Relaxed structures: Ca6PtO8

In Ca6PtO8, every Pt atom was replaced by Ti, Zr or Hf. Each began in the structure of Ca6PtO8, and the atoms and the lattice relaxed within its symmetry.

Ca6TiO8 (Fm-3m), relaxed in r2SCAN:
{"group": "Fm-3m", "cell": {"a": 9.416}, "sites": [["Ca", "24d", 0, 0.25, 0.25], ["O", "8c", 0.25, 0.25, 0.25], ["O", "24e", 0, 0, 0.2131], ["Ti", "4a", 0, 0, 0]]}

Ca6ZrO8 (Fm-3m), relaxed in r2SCAN:
{"group": "Fm-3m", "cell": {"a": 9.542}, "sites": [["Ca", "24d", 0, 0.25, 0.25], ["O", "8c", 0.25, 0.25, 0.25], ["O", "24e", 0, 0, 0.2214], ["Zr", "4a", 0, 0, 0]]}

Ca6HfO8 (Fm-3m), relaxed in r2SCAN:
{"group": "Fm-3m", "cell": {"a": 9.529}, "sites": [["Ca", "24d", 0, 0.25, 0.25], ["Hf", "4a", 0, 0, 0], ["O", "8c", 0.25, 0.25, 0.25], ["O", "24e", 0, 0, 0.2202]]}
